Relaxed structures: Fd-3m LaNi2(100) on Fd-3m Si(100)

5 cells of LaNi2(100) on 9 of Si(100), with [01-3] along [011]; the film is strained by +0.1% and +0.1% in the plane and −0.1% along its normal. The learned potential PET-MAD placed the film on the substrate, for up to three pairs of terminations. DFT then relaxed up to 6 Å on each side of the interface, with the rest of the substrate held and the rest of the film rigid, and the same atoms of each slab alone.

The interface (18 H, 35 La, 70 Ni and 153 Si atoms), relaxed in r2SCAN+rVV10:
276
Lattice="11.5209 0 0 0 11.5209 0 0 0 50.4" pbc="T T F"
H 1.923 1.66 6.888
H 5.763 1.66 6.888
H 9.603 1.66 6.888
H 1.923 5.5 6.888
H 5.763 5.5 6.888
H 9.603 5.5 6.888
H 1.923 9.34 6.888
H 5.763 9.34 6.888
H 9.603 9.34 6.888
H 1.915 3.691 8.038
H 5.755 3.691 8.038
H 9.595 3.691 8.038
H 1.915 7.531 8.038
H 5.755 7.531 8.038
H 9.595 7.531 8.038
H 1.915 11.371 8.038
H 5.755 11.371 8.038
H 9.595 11.371 8.038
Si 1.92 2.223 8.262
Si 5.76 2.223 8.262
Si 9.601 2.223 8.262
Si 1.92 6.063 8.262
Si 5.76 6.063 8.262
Si 9.601 6.063 8.262
Si 1.92 9.904 8.262
Si 5.76 9.904 8.262
Si 9.601 9.904 8.262
Si 3.839 1.896 9.553
Si 7.679 1.896 9.553
Si 11.52 1.896 9.553
Si 3.839 5.736 9.553
Si 7.679 5.736 9.553
Si 11.52 5.736 9.553
Si 3.839 9.576 9.553
Si 7.679 9.576 9.553
Si 11.52 9.576 9.553
Si 0 3.818 10.909
Si 3.841 3.818 10.909
Si 7.681 3.818 10.909
Si 0 7.658 10.909
Si 3.841 7.658 10.909
Si 7.681 7.658 10.909
Si 0 11.498 10.909
Si 3.841 11.498 10.909
Si 7.681 11.498 10.909
Si 1.92 0.002 12.265
Si 5.76 0.002 12.265
Si 9.6 0.002 12.265
Si 1.92 3.842 12.265
Si 5.76 3.842 12.265
Si 9.6 3.842 12.265
Si 1.92 7.683 12.265
Si 5.76 7.683 12.265
Si 9.6 7.683 12.265
Si 1.92 1.92 13.62
Si 5.76 1.92 13.62
Si 9.601 1.92 13.62
Si 1.92 5.76 13.62
Si 5.76 5.76 13.62
Si 9.601 5.76 13.62
Si 1.92 9.601 13.62
Si 5.76 9.601 13.62
Si 9.601 9.601 13.62
Si 0 1.92 14.977
Si 3.84 1.92 14.977
Si 7.681 1.92 14.977
Si 0 5.76 14.977
Si 3.84 5.76 14.977
Si 7.681 5.76 14.977
Si 0 9.601 14.977
Si 3.84 9.601 14.977
Si 7.681 9.601 14.977
Si 0 0 16.335
Si 3.84 0 16.335
Si 7.681 0 16.335
Si 0 3.84 16.335
Si 3.84 3.84 16.335
Si 7.681 3.84 16.335
Si 0 7.681 16.335
Si 3.84 7.681 16.335
Si 7.681 7.681 16.335
Si 1.92 0 17.693
Si 5.76 0 17.693
Si 9.601 0 17.693
Si 1.92 3.84 17.693
Si 5.76 3.84 17.693
Si 9.601 3.84 17.693
Si 1.92 7.681 17.693
Si 5.76 7.681 17.693
Si 9.601 7.681 17.693
Si 1.92 1.92 19.051
Si 5.76 1.92 19.051
Si 9.601 1.92 19.051
Si 1.92 5.76 19.051
Si 5.76 5.76 19.051
Si 9.601 5.76 19.051
Si 1.92 9.601 19.051
Si 5.76 9.601 19.051
Si 9.601 9.601 19.051
Si 0 1.92 20.408
Si 3.84 1.92 20.408
Si 7.681 1.92 20.408
Si 0 5.76 20.408
Si 3.84 5.76 20.408
Si 7.681 5.76 20.408
Si 0 9.601 20.408
Si 3.84 9.601 20.408
Si 7.681 9.601 20.408
Si 0 0 21.766
Si 3.84 0 21.766
Si 7.681 0 21.766
Si 0 3.84 21.766
Si 3.84 3.84 21.766
Si 7.681 3.84 21.766
Si 0 7.681 21.766
Si 3.84 7.681 21.766
Si 7.681 7.681 21.766
Si 1.92 0 23.124
Si 5.76 0 23.124
Si 9.601 0 23.124
Si 1.92 3.84 23.124
Si 5.76 3.84 23.124
Si 9.601 3.84 23.124
Si 1.92 7.681 23.124
Si 5.76 7.681 23.124
Si 9.601 7.681 23.124
Si 1.92 1.92 24.482
Si 5.76 1.92 24.482
Si 9.601 1.92 24.482
Si 1.92 5.76 24.482
Si 5.76 5.76 24.482
Si 9.601 5.76 24.482
Si 1.92 9.601 24.482
Si 5.76 9.601 24.482
Si 9.601 9.601 24.482
Si 3.831 1.911 25.784
Si 7.669 1.858 25.815
Si 7.687 5.781 25.827
Si 0.003 9.576 25.85
Si 3.837 9.575 25.819
Si 0.006 1.865 25.89
Si 11.51 5.743 25.875
Si 3.84 5.76 25.853
Si 7.679 9.527 25.855
Si 3.771 0.013 27.116
Si 7.674 3.81 27.083
Si 3.92 3.783 27.164
Si 11.464 3.799 27.242
Si 3.873 7.681 27.209
Si 7.747 11.451 27.181
Si 7.633 7.637 27.297
Si 11.506 7.681 27.258
Si 0.029 11.443 27.28
Si 5.717 11.499 28.364
Si 2.001 3.8 28.545
Si 5.865 4.014 28.505
Si 9.416 3.602 28.592
Si 1.966 7.839 28.557
Si 9.651 11.463 28.628
Si 5.696 7.584 28.721
Si 9.582 7.738 28.676
Si 1.952 11.421 28.658
Si 8.688 5.746 29.604
Si 2.993 5.842 29.567
Si 5.184 9.724 29.775
La 4.211 1.992 29.897
Ni 5.176 5.632 29.943
La 0.022 5.353 29.964
Si 8.989 9.575 30.067
Si 1.183 2.087 30.158
Si 2.769 9.605 30.226
La 7.707 0.973 30.432
Si 6.956 6.776 30.732
Ni 1.764 7.43 30.748
Ni 2.356 0.278 30.844
Ni 8.948 3.843 30.772
Si 6.531 3.946 30.85
Ni 6.991 9.093 30.857
Si 10.533 2.272 31.041
La 11.475 10.37 31.477
La 4.293 7.633 32.028
La 2.872 4.299 32.218
La 9.618 7.127 32.295
Ni 8.652 10.234 32.423
Ni 6.19 5.522 32.524
Ni 9.73 0.921 32.646
Ni 5.282 3.053 32.566
Ni 10.968 3.855 32.602
Ni 0.636 5.97 32.614
Ni 2.758 10.278 32.635
Ni 3.872 1.101 32.703
Ni 7.138 7.773 32.812
Ni 1.532 8.245 32.851
La 5.756 10.595 33.069
La 1.101 1.332 33.367
La 8.054 3.413 33.399
Ni 7.957 0.486 34.312
Ni 10.302 10.83 34.34
Ni 5.684 1.631 34.434
Ni 1.061 4.037 34.425
Ni 0.981 9.887 34.439
Ni 3.349 2.811 34.46
Ni 10.251 5.188 34.47
Ni 7.891 6.178 34.477
Ni 3.387 8.681 34.48
Ni 5.588 7.469 34.562
La 1.029 6.913 35.085
La 8.166 9.099 35.129
La 5.36 4.686 35.152
La 10.261 2.206 35.315
La 3.385 11.417 35.277
Ni 7.362 2.261 36.135
Ni 6.274 11.411 36.141
Ni 1.599 2.244 36.182
Ni 8.496 4.514 36.183
Ni 2.727 4.593 36.174
Ni 3.85 6.897 36.212
Ni 9.672 6.87 36.173
Ni 5.13 9.217 36.163
Ni 10.849 9.175 36.168
Ni 0.441 11.516 36.175
La 4.483 2.25 37.087
La 11.395 4.554 37.087
La 6.787 6.858 37.087
La 2.179 9.163 37.087
La 9.091 11.467 37.087
Ni 2.154 0.54 37.977
Ni 11.424 1.664 37.978
Ni 9.066 2.844 37.977
Ni 6.816 3.968 37.978
Ni 4.458 5.148 37.977
Ni 2.208 6.272 37.978
Ni 11.37 7.452 37.977
Ni 9.12 8.576 37.978
Ni 6.762 9.757 37.977
Ni 4.512 10.88 37.978
La 6.79 1.107 38.905
La 2.182 3.411 38.905
La 9.094 5.715 38.905
La 4.486 8.019 38.905
La 11.399 10.323 38.905
Ni 3.868 1.024 39.7
Ni 9.703 1.176 39.69
Ni 10.781 3.328 39.7
Ni 5.095 3.48 39.69
Ni 6.173 5.632 39.7
Ni 0.486 5.784 39.69
Ni 1.564 7.936 39.7
Ni 7.399 8.088 39.69
Ni 8.477 10.241 39.7
Ni 2.79 10.392 39.69
Ni 8.005 0.501 41.286
Ni 5.579 1.716 41.277
Ni 3.397 2.805 41.286
Ni 0.971 4.021 41.277
Ni 10.309 5.109 41.286
Ni 7.883 6.325 41.277
Ni 5.701 7.414 41.286
Ni 3.275 8.629 41.277
Ni 1.093 9.718 41.286
Ni 10.187 10.933 41.277
La 1.052 1.116 41.354
La 7.964 3.42 41.354
La 3.356 5.724 41.354
La 10.268 8.028 41.354
La 5.66 10.332 41.354
Ni 6.875 1.275 43.197
Ni 2.266 3.579 43.197
Ni 9.179 5.883 43.197
Ni 4.571 8.188 43.197
Ni 11.483 10.492 43.197
La 4.463 2.134 43.648
La 11.375 4.438 43.648
La 6.767 6.742 43.648
La 2.159 9.046 43.648
La 9.071 11.35 43.648

The strained slab of Fd-3m LaNi2(100) alone (35 La and 70 Ni atoms), relaxed in r2SCAN+rVV10:
105
Lattice="11.5209 0 0 0 11.5209 0 0 0 26.88" pbc="T T F"
La 9.082 0.497 6.795
La 4.277 2.185 6.912
La 0.859 3.86 7.036
Ni 11.475 1.404 7.538
Ni 2.167 0.487 7.601
Ni 4.037 4.748 7.625
Ni 2.104 6.151 7.575
La 4.399 7.707 7.808
Ni 8.4 8.781 7.808
La 0.174 9.717 8.138
La 9.275 6.485 8.223
Ni 10.707 3.421 8.996
Ni 6.852 7.599 8.985
Ni 8.9 10.573 8.99
Ni 5.871 5.443 9.11
Ni 0.253 5.67 9.068
Ni 1.713 7.901 9.126
Ni 2.853 10.148 9.079
Ni 3.929 0.934 9.206
Ni 9.761 1.175 9.194
Ni 4.895 3.16 9.228
La 6.013 10.668 9.159
La 7.675 3.148 9.282
La 1.179 1.217 9.938
La 3.013 5.365 10.042
Ni 9.995 5.028 10.7
Ni 7.789 6.033 10.71
Ni 7.95 0.46 10.777
Ni 5.707 1.496 10.827
Ni 5.468 7.269 10.828
Ni 3.369 8.412 10.804
Ni 1.039 9.717 10.846
Ni 10.378 10.854 10.835
Ni 0.817 3.918 10.886
Ni 3.337 2.625 11.007
La 8.165 8.881 11.231
La 0.446 7.008 11.458
La 10.073 2.225 11.679
La 5.639 4.406 11.72
La 3.57 11.123 11.652
Ni 8.428 4.406 12.533
Ni 5.13 8.982 12.536
Ni 6.287 11.227 12.502
Ni 1.535 2.125 12.643
Ni 7.323 2.135 12.557
Ni 3.781 6.731 12.611
Ni 9.486 6.726 12.573
Ni 10.732 9.143 12.619
Ni 0.458 11.401 12.6
Ni 2.642 4.46 12.657
La 4.421 2.126 13.491
La 11.334 4.43 13.491
La 6.726 6.734 13.491
La 2.117 9.038 13.491
La 9.03 11.343 13.491
Ni 2.092 0.416 14.381
Ni 11.363 1.539 14.382
Ni 9.005 2.72 14.381
Ni 6.755 3.844 14.382
Ni 4.396 5.024 14.381
Ni 2.146 6.148 14.382
Ni 11.309 7.328 14.381
Ni 9.059 8.452 14.382
Ni 6.7 9.632 14.381
Ni 4.451 10.756 14.382
La 6.729 0.983 15.309
La 2.12 3.287 15.309
La 9.033 5.591 15.309
La 4.425 7.895 15.309
La 11.337 10.199 15.309
Ni 3.807 0.9 16.104
Ni 9.642 1.052 16.094
Ni 10.72 3.204 16.104
Ni 5.033 3.356 16.094
Ni 6.111 5.508 16.104
Ni 0.425 5.66 16.094
Ni 1.503 7.812 16.104
Ni 7.337 7.964 16.094
Ni 8.415 10.116 16.104
Ni 2.729 10.268 16.094
Ni 7.944 0.377 17.69
Ni 5.518 1.592 17.681
Ni 3.335 2.681 17.69
Ni 0.909 3.896 17.681
Ni 10.248 4.985 17.69
Ni 7.822 6.2 17.681
Ni 5.64 7.289 17.69
Ni 3.213 8.505 17.681
Ni 1.031 9.594 17.69
Ni 10.126 10.809 17.681
La 0.99 0.991 17.758
La 7.903 3.296 17.758
La 3.294 5.6 17.758
La 10.207 7.904 17.758
La 5.599 10.208 17.758
Ni 6.814 1.151 19.602
Ni 2.205 3.455 19.602
Ni 9.118 5.759 19.602
Ni 4.509 8.063 19.602
Ni 11.422 10.368 19.602
La 4.401 2.009 20.052
La 11.314 4.314 20.052
La 6.705 6.618 20.052
La 2.097 8.922 20.052
La 9.01 11.226 20.052

The interface (18 H, 35 La, 70 Ni and 153 Si atoms), relaxed in r2SCAN+rVV10:
276
Lattice="11.5209 0 0 0 11.5209 0 0 0 50.4" pbc="T T F"
H 1.923 1.66 7.392
H 5.763 1.66 7.392
H 9.603 1.66 7.392
H 1.923 5.5 7.392
H 5.763 5.5 7.392
H 9.603 5.5 7.392
H 1.923 9.34 7.392
H 5.763 9.34 7.392
H 9.603 9.34 7.392
H 1.915 3.691 8.542
H 5.755 3.691 8.542
H 9.595 3.691 8.542
H 1.915 7.531 8.542
H 5.755 7.531 8.542
H 9.595 7.531 8.542
H 1.915 11.371 8.542
H 5.755 11.371 8.542
H 9.595 11.371 8.542
Si 1.92 2.223 8.766
Si 5.76 2.223 8.766
Si 9.601 2.223 8.766
Si 1.92 6.063 8.766
Si 5.76 6.063 8.766
Si 9.601 6.063 8.766
Si 1.92 9.904 8.766
Si 5.76 9.904 8.766
Si 9.601 9.904 8.766
Si 3.839 1.896 10.057
Si 7.679 1.896 10.057
Si 11.52 1.896 10.057
Si 3.839 5.736 10.057
Si 7.679 5.736 10.057
Si 11.52 5.736 10.057
Si 3.839 9.576 10.057
Si 7.679 9.576 10.057
Si 11.52 9.576 10.057
Si 0 3.818 11.414
Si 3.841 3.818 11.414
Si 7.681 3.818 11.414
Si 0 7.658 11.414
Si 3.841 7.658 11.414
Si 7.681 7.658 11.414
Si 0 11.498 11.414
Si 3.841 11.498 11.414
Si 7.681 11.498 11.414
Si 1.92 0.002 12.77
Si 5.76 0.002 12.77
Si 9.6 0.002 12.77
Si 1.92 3.842 12.77
Si 5.76 3.842 12.77
Si 9.6 3.842 12.77
Si 1.92 7.683 12.77
Si 5.76 7.683 12.77
Si 9.6 7.683 12.77
Si 1.92 1.92 14.124
Si 5.76 1.92 14.124
Si 9.601 1.92 14.124
Si 1.92 5.76 14.124
Si 5.76 5.76 14.124
Si 9.601 5.76 14.124
Si 1.92 9.601 14.124
Si 5.76 9.601 14.124
Si 9.601 9.601 14.124
Si 0 1.92 15.482
Si 3.84 1.92 15.482
Si 7.681 1.92 15.482
Si 0 5.76 15.482
Si 3.84 5.76 15.482
Si 7.681 5.76 15.482
Si 0 9.601 15.482
Si 3.84 9.601 15.482
Si 7.681 9.601 15.482
Si 0 0 16.84
Si 3.84 0 16.84
Si 7.681 0 16.84
Si 0 3.84 16.84
Si 3.84 3.84 16.84
Si 7.681 3.84 16.84
Si 0 7.681 16.84
Si 3.84 7.681 16.84
Si 7.681 7.681 16.84
Si 1.92 0 18.197
Si 5.76 0 18.197
Si 9.601 0 18.197
Si 1.92 3.84 18.197
Si 5.76 3.84 18.197
Si 9.601 3.84 18.197
Si 1.92 7.681 18.197
Si 5.76 7.681 18.197
Si 9.601 7.681 18.197
Si 1.92 1.92 19.555
Si 5.76 1.92 19.555
Si 9.601 1.92 19.555
Si 1.92 5.76 19.555
Si 5.76 5.76 19.555
Si 9.601 5.76 19.555
Si 1.92 9.601 19.555
Si 5.76 9.601 19.555
Si 9.601 9.601 19.555
Si 0 1.92 20.913
Si 3.84 1.92 20.913
Si 7.681 1.92 20.913
Si 0 5.76 20.913
Si 3.84 5.76 20.913
Si 7.681 5.76 20.913
Si 0 9.601 20.913
Si 3.84 9.601 20.913
Si 7.681 9.601 20.913
Si 0 0 22.271
Si 3.84 0 22.271
Si 7.681 0 22.271
Si 0 3.84 22.271
Si 3.84 3.84 22.271
Si 7.681 3.84 22.271
Si 0 7.681 22.271
Si 3.84 7.681 22.271
Si 7.681 7.681 22.271
Si 1.92 0 23.628
Si 5.76 0 23.628
Si 9.601 0 23.628
Si 1.92 3.84 23.628
Si 5.76 3.84 23.628
Si 9.601 3.84 23.628
Si 1.92 7.681 23.628
Si 5.76 7.681 23.628
Si 9.601 7.681 23.628
Si 1.92 1.92 24.986
Si 5.76 1.92 24.986
Si 9.601 1.92 24.986
Si 1.92 5.76 24.986
Si 5.76 5.76 24.986
Si 9.601 5.76 24.986
Si 1.92 9.601 24.986
Si 5.76 9.601 24.986
Si 9.601 9.601 24.986
Si 11.498 1.922 26.327
Si 3.866 2.031 26.298
Si 3.854 5.742 26.331
Si 3.845 9.57 26.324
Si 7.652 9.6 26.343
Si 7.668 1.87 26.355
Si 7.681 5.673 26.384
Si 0.002 5.859 26.367
Si 0.004 9.594 26.369
Si 3.909 0.078 27.506
Si 11.488 3.881 27.593
Si 7.582 7.653 27.634
Si -0.001 0.001 27.701
Si 3.889 7.627 27.699
Si 7.66 3.714 27.806
Si 3.943 3.883 27.777
Si 7.603 11.491 27.753
Si 11.417 7.759 27.866
Si 2.048 0.399 28.861
Si 1.865 3.855 28.92
Si 2 8.068 29.05
Si 9.587 11.306 29.015
Si 9.692 3.831 29.084
Si 5.797 7.629 29.104
Si 5.553 11.394 29.118
Si 9.278 7.871 29.203
Si 5.797 3.696 29.387
Si 3.14 10.085 29.81
Si 8.928 5.662 30.316
Si 2.229 2.161 30.502
La 3.618 5.713 30.535
La 8.016 1.641 30.617
Si 4.892 1.615 30.692
Si 6.622 5.783 30.654
Si 9.065 9.811 30.825
Si 10.841 2.655 30.939
Si 0.823 4.486 31.074
La 0.354 11.212 31.081
La 11.249 7.285 31.185
Si 2.493 8.476 31.368
La 5.718 9.486 31.402
Ni 3.435 2.001 32.412
Ni 1.177 2.768 32.509
Ni 8.351 5.22 32.469
Ni 5.886 0.737 32.596
Ni 10.493 4.26 32.581
Ni 8.038 10.973 32.635
Ni 5.774 6.455 32.657
Ni 10.361 9.769 32.758
La 5.845 3.633 32.949
Ni 3.735 7.618 32.901
Ni 1.076 8.848 32.993
La 8.271 7.873 33.147
La 3.221 10.846 33.245
La 10.095 1.371 33.555
La 1.558 5.752 33.626
Ni 6.294 10.475 34.337
Ni 1.662 1.264 34.4
Ni 7.501 1.3 34.354
Ni 3.042 3.508 34.399
Ni 8.603 3.602 34.37
Ni 4.172 5.775 34.45
Ni 9.948 5.865 34.405
Ni 5.402 8.229 34.428
Ni 10.96 8.072 34.513
Ni 0.501 10.623 34.471
La 4.717 1.373 35.224
La 0.041 3.559 35.269
La 6.965 5.794 35.269
La 9.149 10.336 35.293
La 2.473 8.349 35.37
Ni 0.001 0.71 36.238
Ni 9.238 1.838 36.246
Ni 6.944 2.98 36.169
Ni 4.709 4.121 36.201
Ni 0.095 6.433 36.241
Ni 9.238 7.548 36.219
Ni 6.991 8.726 36.203
Ni 4.668 9.969 36.165
Ni 2.369 11.111 36.206
Ni 2.395 5.278 36.274
La 6.971 0.109 37.102
La 2.363 2.413 37.102
La 9.275 4.717 37.102
La 4.667 7.021 37.102
La 0.058 9.325 37.102
Ni 4.09 0.106 38.004
Ni 9.852 0.113 38.013
Ni 5.244 2.417 38.013
Ni 11.002 2.41 38.004
Ni 0.635 4.721 38.013
Ni 6.394 4.715 38.004
Ni 1.786 7.019 38.004
Ni 7.548 7.025 38.013
Ni 2.939 9.329 38.013
Ni 8.698 9.323 38.004
La 1.209 0.111 38.929
La 8.121 2.415 38.929
La 3.513 4.719 38.929
La 10.426 7.024 38.929
La 5.817 9.328 38.929
Ni 5.788 0.701 39.819
Ni 3.547 1.82 39.817
Ni 1.18 3.005 39.819
Ni 10.46 4.125 39.817
Ni 8.092 5.309 39.819
Ni 5.852 6.429 39.817
Ni 3.484 7.613 39.819
Ni 1.243 8.733 39.817
Ni 10.396 9.918 39.819
Ni 8.156 11.037 39.817
La 10.425 1.261 40.736
La 5.817 3.565 40.736
La 1.209 5.869 40.736
La 8.121 8.174 40.736
La 3.513 10.478 40.736
Ni 7.512 1.188 41.54
Ni 1.823 1.333 41.54
Ni 2.903 3.492 41.54
Ni 8.735 3.638 41.54
Ni 9.816 5.796 41.54
Ni 4.127 5.942 41.54
Ni 5.207 8.1 41.54
Ni 11.039 8.246 41.54
Ni 0.599 10.405 41.54
Ni 6.431 10.55 41.54
La 4.67 1.256 43.02
La 0.061 3.56 43.02
La 6.974 5.864 43.02
La 2.366 8.169 43.02
La 9.278 10.473 43.02
Ni 0.062 0.679 43.062
Ni 9.277 1.839 43.064
Ni 6.974 2.983 43.062
Ni 4.669 4.143 43.064
Ni 2.366 5.287 43.062
Ni 0.06 6.447 43.064
Ni 9.278 7.592 43.062
Ni 6.973 8.752 43.064
Ni 4.67 9.896 43.062
Ni 2.365 11.056 43.064

The strained slab of Fd-3m LaNi2(100) alone (35 La and 70 Ni atoms), relaxed in r2SCAN+rVV10:
105
Lattice="11.5209 0 0 0 11.5209 0 0 0 25.6" pbc="T T F"
La 7.455 0.344 6.583
La 9.358 4.611 6.667
La 11.349 8.756 6.749
La 3.483 4.7 7.715
La 1.764 0.473 7.873
La 4.73 9.374 8.047
Ni 5.787 0.453 8.573
Ni 1.329 9.055 8.642
Ni 10.494 10.079 8.605
Ni 3.671 1.976 8.651
Ni 1.212 3.157 8.709
Ni 8.152 5.241 8.747
Ni 5.76 6.237 8.705
Ni 3.363 7.37 8.702
Ni 8.022 10.874 8.664
Ni 10.399 4.176 8.791
La 8.23 8.006 8.966
La 10.112 1.416 9.113
La 6.278 3.195 9.072
La 0.84 6.152 9.318
Ni 10.952 8.256 10.322
Ni 6.359 10.274 10.341
Ni 0.622 10.704 10.337
Ni 7.528 1.158 10.387
Ni 1.704 1.327 10.404
Ni 2.99 3.627 10.358
Ni 4.024 5.771 10.382
Ni 9.802 5.955 10.439
Ni 5.287 8.093 10.366
Ni 8.689 3.495 10.462
La 4.495 0.917 11.028
La 2.489 8.526 11.086
La 6.861 5.756 11.221
La 9.26 10.418 11.206
La 0.101 3.591 11.267
Ni 11.496 0.727 12.128
Ni 6.888 2.923 12.138
Ni 4.661 4.056 12.12
Ni 2.327 5.355 12.126
Ni 9.225 7.621 12.126
Ni 7.003 8.68 12.1
Ni 9.268 1.802 12.153
Ni 0.085 6.512 12.158
Ni 4.695 9.865 12.193
Ni 2.294 11.109 12.204
La 6.961 0.116 13.035
La 2.352 2.421 13.035
La 9.265 4.725 13.035
La 4.657 7.029 13.035
La 0.048 9.333 13.035
Ni 4.08 0.114 13.937
Ni 9.842 0.12 13.946
Ni 5.234 2.425 13.946
Ni 10.992 2.418 13.937
Ni 0.625 4.729 13.946
Ni 6.384 4.723 13.937
Ni 1.776 7.027 13.937
Ni 7.538 7.033 13.946
Ni 2.929 9.337 13.946
Ni 8.688 9.331 13.937
La 1.199 0.119 14.863
La 8.111 2.423 14.863
La 3.503 4.727 14.863
La 10.415 7.032 14.863
La 5.807 9.336 14.863
Ni 3.537 1.828 15.75
Ni 10.45 4.133 15.75
Ni 5.841 6.437 15.75
Ni 1.233 8.741 15.75
Ni 8.145 11.045 15.75
Ni 5.778 0.709 15.752
Ni 1.17 3.013 15.752
Ni 8.082 5.317 15.752
Ni 3.474 7.621 15.752
Ni 10.386 9.925 15.752
La 10.415 1.269 16.669
La 5.807 3.573 16.669
La 1.199 5.877 16.669
La 8.111 8.181 16.669
La 3.503 10.486 16.669
Ni 7.501 1.196 17.473
Ni 1.812 1.341 17.473
Ni 2.893 3.5 17.473
Ni 8.725 3.646 17.473
Ni 9.806 5.804 17.473
Ni 4.117 5.95 17.473
Ni 5.197 8.108 17.473
Ni 11.029 8.254 17.473
Ni 0.589 10.412 17.473
Ni 6.421 10.558 17.473
Ni 0.052 0.687 18.995
La 4.659 1.264 18.953
Ni 9.267 1.847 18.997
Ni 6.964 2.991 18.995
La 0.051 3.568 18.953
Ni 4.659 4.151 18.997
Ni 2.356 5.295 18.995
La 6.964 5.872 18.953
Ni 0.05 6.455 18.997
Ni 9.268 7.6 18.995
La 2.355 8.177 18.953
Ni 6.963 8.759 18.997
Ni 4.66 9.904 18.995
La 9.268 10.481 18.953
Ni 2.354 11.064 18.997
